Relaxed surfaces of HgTe5Ge4 (P3m1)

Miller indices refer to the conventional cell with roughly a = 4.3 Å, c = 18.0 Å. A slab's termination, or an adsorbate's site, needn't be the most stable one. Unless it was free, the lattice is the bulk crystal's, which may come from another functional.

A (01-13) slab (32 Ge, 8 Hg and 40 Te atoms), relaxed in r2SCAN+rVV10 with the first 30 atoms held:
80
Lattice="8.5061 0 0 -2.1265 21.0847 0 0 0 26.8078" pbc="T T F"
Te 0 6.217 11.944
Te 4.253 6.217 11.944
Ge 2.127 8.067 12.247
Ge 6.38 8.067 12.247
Te 0 10.431 12.234
Te 4.253 10.431 12.234
Ge 2.127 12.327 12.509
Ge 6.38 12.327 12.509
Te 0 14.677 12.505
Te 4.253 14.677 12.505
Ge 2.127 16.577 12.777
Ge 6.38 16.577 12.777
Te 0 18.913 12.781
Te 4.253 18.913 12.781
Te 2.127 2.003 13.095
Te 6.38 2.003 13.095
Ge 2.127 20.809 13.056
Ge 6.38 20.809 13.056
Hg 0 3.845 13.404
Hg 4.253 3.845 13.404
Te 2.127 8.147 15.081
Te 6.38 8.147 15.081
Ge 0 9.998 15.384
Ge 4.253 9.998 15.384
Te 2.127 12.361 15.371
Te 6.38 12.361 15.371
Ge 0 14.257 15.646
Ge 4.253 14.257 15.646
Te 2.127 16.607 15.642
Te 6.38 16.607 15.642
Hg -0.004 19.824 7.264
Te 2.122 4.25 8.726
Te 6.375 4.262 8.728
Ge -0.003 5.986 9.205
Ge 4.241 5.982 9.205
Te 2.13 8.508 9.188
Te 6.386 8.503 9.21
Ge 0.006 10.276 9.482
Ge 4.254 10.274 9.481
Te 2.127 12.778 9.545
Te 6.379 12.776 9.544
Ge 4.255 14.556 9.75
Ge -0.001 14.557 9.753
Te 2.129 17.051 9.788
Te 6.373 17.052 9.786
Ge 0.001 18.838 10.028
Te 4.26 0.022 10.092
Te 8.497 0.019 10.099
Hg 6.381 1.929 10.14
Ge 4.25 18.84 10.082
Hg 2.125 1.925 10.159
Ge 0 18.499 15.969
Ge 4.204 18.563 16.055
Te 2.148 20.952 16.065
Te 6.376 20.981 16.08
Ge 2.079 1.848 16.326
Ge 6.404 1.817 16.26
Te 0.008 4.179 16.36
Te 4.228 4.265 16.365
Hg 6.358 6.11 17.025
Hg 2.086 6.1 17.079
Te -0.017 9.973 18.141
Te 4.256 9.955 18.144
Ge 2.119 11.752 18.124
Ge 6.366 11.762 18.113
Ge 2.112 16.098 18.389
Ge 6.344 16.132 18.387
Te -0.008 14.315 18.453
Te 4.245 14.308 18.455
Te -0.01 18.577 18.777
Te 4.253 18.568 18.809
Ge 6.361 20.378 18.766
Ge 2.026 20.498 18.768
Ge 4.224 3.466 19.018
Te 2.162 1.759 19.113
Te 6.411 1.915 19.123
Ge -0.114 3.934 19.154
Te 6.897 6.386 19.748
Te 1.749 6.887 19.694
Hg 4.259 6.125 19.917

A (01-13) slab (32 Ge, 8 Hg and 40 Te atoms), relaxed in r2SCAN+rVV10 with the first 30 atoms held:
80
Lattice="8.5061 0 0 -2.1265 21.0847 0 0 0 26.8078" pbc="T T F"
Te 0 6.217 11.944
Te 4.253 6.217 11.944
Ge 2.127 8.067 12.247
Ge 6.38 8.067 12.247
Te 0 10.431 12.234
Te 4.253 10.431 12.234
Ge 2.127 12.327 12.509
Ge 6.38 12.327 12.509
Te 0 14.677 12.505
Te 4.253 14.677 12.505
Ge 2.127 16.577 12.777
Ge 6.38 16.577 12.777
Te 0 18.913 12.781
Te 4.253 18.913 12.781
Te 2.127 2.003 13.095
Te 6.38 2.003 13.095
Ge 2.127 20.809 13.056
Ge 6.38 20.809 13.056
Hg 0 3.845 13.404
Hg 4.253 3.845 13.404
Te 2.127 8.147 15.081
Te 6.38 8.147 15.081
Ge 0 9.998 15.384
Ge 4.253 9.998 15.384
Te 2.127 12.361 15.371
Te 6.38 12.361 15.371
Ge 0 14.257 15.646
Ge 4.253 14.257 15.646
Te 2.127 16.607 15.642
Te 6.38 16.607 15.642
Hg 0.007 19.901 7.292
Te 2.122 4.26 8.723
Te 6.374 4.27 8.727
Ge -0.004 5.99 9.206
Ge 4.24 5.987 9.206
Te 2.127 8.509 9.194
Te 6.382 8.504 9.213
Ge -0.001 10.275 9.481
Ge 4.251 10.274 9.48
Te 2.129 12.795 9.532
Te 6.381 12.794 9.529
Ge -0.002 14.571 9.765
Ge 4.253 14.568 9.763
Te 2.132 17.033 9.802
Te 6.378 17.034 9.801
Ge -0.001 18.828 10.016
Te -0.001 0.041 10.119
Te 4.262 0.042 10.115
Hg 6.384 1.934 10.138
Ge 4.251 18.837 10.063
Hg 2.129 1.932 10.156
Ge 0.004 18.51 15.957
Ge 4.208 18.56 16.035
Te 2.149 20.954 16.07
Te 6.379 20.985 16.085
Ge 2.086 1.85 16.318
Ge 6.409 1.825 16.265
Te 0.011 4.18 16.351
Te 4.235 4.272 16.361
Hg 6.371 6.108 17.026
Hg 2.095 6.1 17.07
Te -0.015 9.968 18.137
Te 4.256 9.951 18.142
Ge 2.118 11.752 18.122
Ge 6.369 11.761 18.114
Ge 2.114 16.097 18.387
Ge 6.35 16.123 18.384
Te -0.006 14.305 18.45
Te 4.246 14.3 18.451
Te -0.006 18.582 18.768
Te 4.252 18.578 18.801
Ge 6.367 20.382 18.771
Ge 2.042 20.491 18.772
Ge 4.234 3.482 19.02
Te 2.16 1.782 19.109
Te 6.412 1.912 19.117
Ge -0.087 3.93 19.145
Te 6.912 6.416 19.743
Te 1.728 6.796 19.711
Hg 4.278 6.175 19.916

A (11-20) slab (20 Ge, 5 Hg and 25 Te atoms), relaxed in r2SCAN+rVV10 with the first 10 atoms held:
50
Lattice="7.3665 0 0 0 17.9573 0 0 0 22.7661" pbc="T T F"
Te 3.683 2.767 11.383
Ge 6.139 4.184 11.383
Te 1.228 6.204 11.383
Ge 3.683 7.675 11.383
Te 6.139 9.678 11.383
Ge 1.228 11.153 11.383
Te 3.683 13.141 11.383
Ge 6.139 14.611 11.383
Te 1.228 16.532 11.383
Hg 3.683 17.939 11.383
Te 1.521 16.508 6.879
Te 3.604 2.998 6.984
Te 1.272 6.279 7.232
Te 6.22 9.731 7.248
Te 3.837 13.134 7.151
Ge 6.015 14.676 7.305
Ge 5.964 4.224 7.388
Ge 3.461 7.715 7.39
Ge 1.017 11.197 7.392
Hg 3.472 0.374 7.607
Ge 2.556 14.79 8.936
Hg 0.302 17.86 9.01
Ge 2.307 4.388 9.184
Te 4.951 6.195 9.227
Ge 7.28 7.902 9.168
Ge 4.869 11.391 9.209
Te 0.096 13.19 9.206
Te 5.095 16.531 9.184
Te 7.34 2.759 9.267
Te 2.513 9.689 9.261
Te 7.34 2.759 13.499
Te 4.951 6.195 13.54
Te 2.513 9.689 13.505
Ge 2.307 4.388 13.582
Ge 7.28 7.902 13.598
Ge 4.869 11.391 13.557
Te 0.096 13.19 13.56
Te 5.095 16.531 13.582
Ge 2.556 14.79 13.831
Hg 0.302 17.86 13.757
Hg 3.472 0.374 15.159
Ge 5.964 4.224 15.378
Ge 3.461 7.715 15.376
Ge 1.017 11.197 15.374
Te 1.272 6.279 15.534
Te 6.22 9.731 15.518
Ge 6.015 14.676 15.461
Te 3.837 13.134 15.615
Te 3.604 2.998 15.783
Te 1.521 16.508 15.887

A (01-13) slab (16 Ge, 4 Hg and 20 Te atoms), relaxed in r2SCAN+rVV10 with the first 20 atoms held:
40
Lattice="4.2531 0 0 -2.1265 21.0847 0 0 0 25.1306" pbc="T T F"
Te 2.127 4.287 10.267
Ge 0 6.137 10.57
Te 2.127 8.501 10.557
Ge 0 10.397 10.832
Te 2.127 12.747 10.827
Ge 0 14.646 11.1
Te 2.127 16.982 11.104
Te 0 0.073 11.418
Ge 0 18.878 11.379
Hg 2.127 1.914 11.727
Te 0 6.217 13.404
Ge 2.127 8.067 13.707
Te 0 10.431 13.694
Ge 2.127 12.327 13.969
Te 0 14.677 13.964
Ge 2.127 16.577 14.237
Te 0 18.913 14.241
Ge 2.127 20.809 14.516
Te 2.127 2.003 14.555
Hg 0 3.845 14.864
Te 0 2.303 7.086
Ge 2.127 4.007 7.511
Te 0 6.541 7.614
Ge 2.127 8.306 7.791
Te 0 10.811 7.97
Ge 2.127 12.612 8.086
Te 0 15.025 8.242
Ge 2.127 16.856 8.358
Te 0 19.161 8.448
Hg 2.127 20.995 8.398
Ge 0 10.199 16.47
Te 2.127 8.364 16.568
Ge 0 14.316 16.707
Te 2.127 12.473 16.849
Ge 0 18.503 16.989
Te 2.127 16.667 17.111
Ge 2.127 1.643 17.327
Hg 2.127 5.725 17.281
Te 2.127 20.927 17.417
Te 0 4.083 17.836

A (01-14) slab (32 Ge, 8 Hg and 40 Te atoms), relaxed in r2SCAN+rVV10 with the first 24 atoms held:
80
Lattice="4.2531 0 0 0 46.4555 0 0 0 25.6665" pbc="T T F"
Ge 0 1.677 10.913
Te 2.127 23.031 10.863
Ge 0 24.905 10.913
Te 2.127 46.258 10.863
Te 0 19.011 12.572
Hg 2.127 20.877 12.629
Te 0 42.239 12.572
Hg 2.127 44.105 12.629
Te 0 14.832 12.825
Ge 2.127 16.747 12.841
Te 0 38.059 12.825
Ge 2.127 39.975 12.841
Te 0 10.597 13.123
Ge 2.127 12.516 13.137
Te 0 33.825 13.123
Ge 2.127 35.744 13.137
Te 0 6.354 13.428
Ge 2.127 8.269 13.445
Te 0 29.581 13.428
Ge 2.127 31.497 13.445
Te 0 2.139 13.71
Te 0 25.367 13.71
Ge 2.127 4.013 13.76
Ge 2.127 27.241 13.76
Te 0 10.433 7.175
Ge 2.127 12.244 7.34
Te 0 5.987 7.436
Ge 2.127 7.799 7.533
Te 0 29.389 7.525
Ge 2.127 31.192 7.676
Te 0 1.646 7.9
Ge 2.127 3.398 7.864
Te 0 24.945 7.851
Ge 2.127 26.703 7.884
Te 0 20.684 7.985
Te 0 43.799 8.017
Ge 2.127 22.449 8.182
Ge 2.127 45.542 8.18
Hg 0 18.446 9.537
Te 2.127 16.564 9.687
Te 2.127 39.708 9.652
Hg 0 41.641 9.741
Ge 0 10.236 9.966
Ge 0 14.515 10.033
Ge 0 37.671 10.046
Te 2.127 12.53 10.084
Te 2.127 35.683 10.11
Ge 0 5.907 10.201
Te 2.127 8.351 10.225
Ge 0 29.208 10.318
Ge 0 33.601 10.327
Te 2.127 31.564 10.422
Te 2.127 4.074 10.563
Te 2.127 27.316 10.589
Ge 0 19.05 15.331
Te 2.127 21.459 15.403
Te 2.127 44.762 15.488
Ge 0 14.82 15.619
Te 2.127 17.178 15.636
Ge 0 38.006 15.639
Ge 0 42.255 15.64
Hg 0 23.285 15.707
Te 2.127 40.403 15.684
Hg 0 0.177 15.802
Ge 0 10.604 15.853
Te 2.127 12.984 15.927
Ge 0 33.819 15.926
Te 2.127 36.191 15.976
Ge 0 6.475 16.177
Te 2.127 8.783 16.22
Ge 0 29.686 16.191
Te 2.127 32.023 16.264
Te 2.127 4.654 16.507
Te 2.127 27.884 16.517
Hg 2.127 2.269 17.845
Hg 2.127 25.468 17.804
Ge 2.127 44.444 18.258
Te 0 42.674 18.409
Te 0 23.939 18.49
Te 0 0.753 18.628

A (02-27) slab (28 Ge, 7 Hg and 35 Te atoms), relaxed in r2SCAN+rVV10 with the first 30 atoms held:
70
Lattice="4.2531 0 0 -2.1265 44.2111 0 0 0 23.4729" pbc="T T F"
Te 2.127 8.578 10.147
Te 2.127 12.823 10.122
Te 2.127 17.01 10.139
Te 2.127 0.1 10.188
Te 2.127 4.323 10.178
Ge 0 6.234 10.318
Ge 0 10.492 10.284
Ge 0 14.733 10.262
Hg 0 18.868 10.316
Ge 0 1.967 10.359
Te 2.127 31.758 11.643
Te 2.127 36.002 11.618
Te 2.127 40.189 11.635
Te 2.127 23.279 11.684
Te 2.127 27.503 11.674
Ge 0 29.414 11.814
Ge 0 33.672 11.78
Ge 0 37.913 11.758
Hg 0 42.048 11.812
Ge 0 25.146 11.855
Te 0 10.726 13.139
Te 0 14.971 13.114
Te 0 19.158 13.131
Te 0 2.248 13.18
Te 0 6.471 13.17
Ge 2.127 8.382 13.31
Ge 2.127 12.64 13.276
Ge 2.127 16.881 13.254
Hg 2.127 21.016 13.308
Ge 2.127 4.115 13.351
Te 0 14.754 6.529
Te 2.127 42.093 7.189
Te 0 2.156 7.325
Ge 2.127 3.929 7.424
Te 0 6.445 7.384
Ge 2.127 8.223 7.407
Te 0 10.67 7.377
Ge 2.127 12.476 7.368
Hg 2.127 16.088 7.536
Ge 0 43.841 7.469
Hg 2.127 39.714 8.513
Te 0 21.067 8.698
Te 0 37.896 8.737
Te 0 33.782 8.811
Ge 2.127 35.605 8.837
Te 0 25.335 8.897
Ge 2.127 27.105 8.888
Te 0 29.581 8.871
Ge 2.127 31.381 8.868
Ge 2.127 22.813 8.966
Hg 2.127 43.999 14.323
Ge 2.127 31.572 14.445
Ge 2.127 35.761 14.425
Ge 2.127 39.957 14.388
Ge 2.127 27.463 14.501
Te 0 25.65 14.747
Te 0 29.748 14.728
Te 0 33.933 14.675
Te 0 38.149 14.667
Te 0 42.353 14.828
Hg 0 23.07 15.61
Ge 0 10.413 15.918
Ge 0 14.687 15.906
Ge 0 18.981 15.889
Ge 0 6.081 15.969
Te 2.127 4.302 16.115
Te 2.127 8.644 16.131
Te 2.127 12.907 16.092
Te 2.127 17.17 16.056
Te 2.127 21.446 16.244

A (01-11) slab (24 Ge, 6 Hg and 30 Te atoms), relaxed in r2SCAN+rVV10 with the first 24 atoms held:
60
Lattice="8.5061 0 0 -2.1265 18.3312 0 0 0 25.0844" pbc="T T F"
Ge 2.127 12.159 10.541
Ge 6.38 12.159 10.541
Ge 0 5.085 10.738
Ge 4.253 5.085 10.738
Te 0 14.353 11.344
Te 4.253 14.353 11.344
Te 2.127 7.311 11.535
Te 6.38 7.311 11.535
Ge 2.127 16.04 12.251
Ge 6.38 16.04 12.251
Ge 0 8.998 12.442
Ge 4.253 8.998 12.442
Te 0 18.168 13.068
Te 4.253 18.168 13.068
Te 2.127 11.208 13.242
Te 6.38 11.208 13.242
Te 0 4.191 13.428
Te 4.253 4.191 13.428
Hg 0 1.462 13.988
Hg 4.253 1.462 13.988
Ge 0 12.899 14.149
Ge 4.253 12.899 14.149
Ge 2.127 5.825 14.346
Ge 6.38 5.825 14.346
Ge 2.099 4.807 7.576
Te 0.074 6.548 8.042
Te 4.219 6.587 7.994
Te 2.114 13.291 7.977
Te 6.407 13.297 7.973
Ge 4.26 14.944 8.607
Ge 0.002 14.992 8.629
Ge 2.118 8.188 8.892
Ge 6.177 8.343 9.039
Te 2.235 17.368 9.627
Te 6.29 17.369 9.623
Te 6.378 3.595 9.663
Te 4.294 10.422 9.827
Hg 2.136 0.585 9.887
Te 0.007 10.43 9.935
Te 2.128 3.432 9.999
Hg 6.388 0.917 10.077
Te 2.138 15.168 15.077
Te 6.383 15.174 15.082
Te 0.004 8.112 15.333
Te 4.257 8.135 15.258
Ge 0.022 17.034 15.603
Ge 4.24 17.039 15.608
Ge 2.193 9.897 15.744
Ge 6.312 9.894 15.747
Te 4.255 0.854 16.848
Te 0.01 0.651 16.92
Hg 6.508 2.54 16.903
Hg 1.999 2.553 16.913
Te 0.008 12.133 16.957
Te 4.258 12.103 16.967
Te 2.261 5.23 17.106
Te 6.263 5.225 17.075
Ge 2.131 13.835 17.523
Ge 6.386 13.838 17.517
Ge 0.007 6.633 17.731

A (01-12) slab (32 Ge, 8 Hg and 40 Te atoms), relaxed in r2SCAN+rVV10 with the first 34 atoms held:
80
Lattice="8.5061 0 0 0 19.4096 0 0 0 27.8907" pbc="T T F"
Te 2.127 3.958 11.449
Te 6.38 3.958 11.449
Ge 2.127 16.78 11.497
Ge 6.38 16.78 11.497
Te 0 19.023 11.904
Te 4.253 19.023 11.904
Ge 0 5.735 12.047
Ge 4.253 5.735 12.047
Te 2.127 8.069 12.416
Te 6.38 8.069 12.416
Hg 2.127 1.381 12.506
Hg 6.38 1.381 12.506
Ge 0 9.896 12.994
Ge 4.253 9.896 12.994
Te 2.127 12.216 13.369
Te 6.38 12.216 13.369
Ge 0 14.046 13.945
Ge 4.253 14.046 13.945
Te 2.127 16.351 14.327
Te 6.38 16.351 14.327
Te 0 5.356 14.856
Te 4.253 5.356 14.856
Ge 0 18.178 14.905
Ge 4.253 18.178 14.905
Te 2.127 1.011 15.312
Te 6.38 1.011 15.312
Ge 2.127 7.133 15.455
Ge 6.38 7.133 15.455
Te 0 9.467 15.824
Te 4.253 9.467 15.824
Hg 0 2.779 15.914
Hg 4.253 2.779 15.914
Ge 2.127 11.294 16.401
Ge 6.38 11.294 16.401
Ge 0 11.678 7.478
Te 2.102 13.423 7.662
Te 6.404 13.423 7.662
Te 0 2.461 7.983
Te 4.253 2.467 8.001
Ge 0 15.209 8.296
Ge 4.253 15.532 8.372
Te 2.127 17.467 8.488
Te 6.379 17.467 8.488
Ge 2.129 4.087 8.69
Ge 6.377 4.087 8.69
Hg 0 19.34 9.024
Hg 4.253 19.309 8.961
Te 0 6.602 9.157
Te 4.253 6.602 9.163
Ge 2.122 8.312 9.636
Ge 6.384 8.312 9.636
Te 0 10.829 10.106
Te 4.253 10.768 10.153
Ge 2.203 12.601 10.407
Ge 6.303 12.601 10.407
Te 0 14.927 11.093
Te 4.253 14.923 11.061
Te 0 13.644 16.905
Te 4.253 13.643 16.894
Ge 2.119 15.477 17.401
Ge 6.387 15.477 17.401
Te 0 17.841 17.755
Te 4.253 17.857 17.758
Ge 2.061 0.278 18.013
Ge 6.445 0.278 18.013
Te 2.071 6.946 18.278
Te 6.435 6.946 18.278
Ge 4.253 8.665 18.505
Hg 2.2 4.253 18.595
Hg 6.306 4.253 18.595
Ge 0 9.055 18.624
Te 4.253 2.468 18.932
Te 0 2.568 18.876
Te 2.117 10.933 19.244
Te 6.389 10.933 19.244
Ge 0 12.68 19.494
Ge 4.253 13.199 19.647
Te 2.201 15.124 20.164
Te 6.305 15.124 20.164
Ge 4.253 16.873 20.421
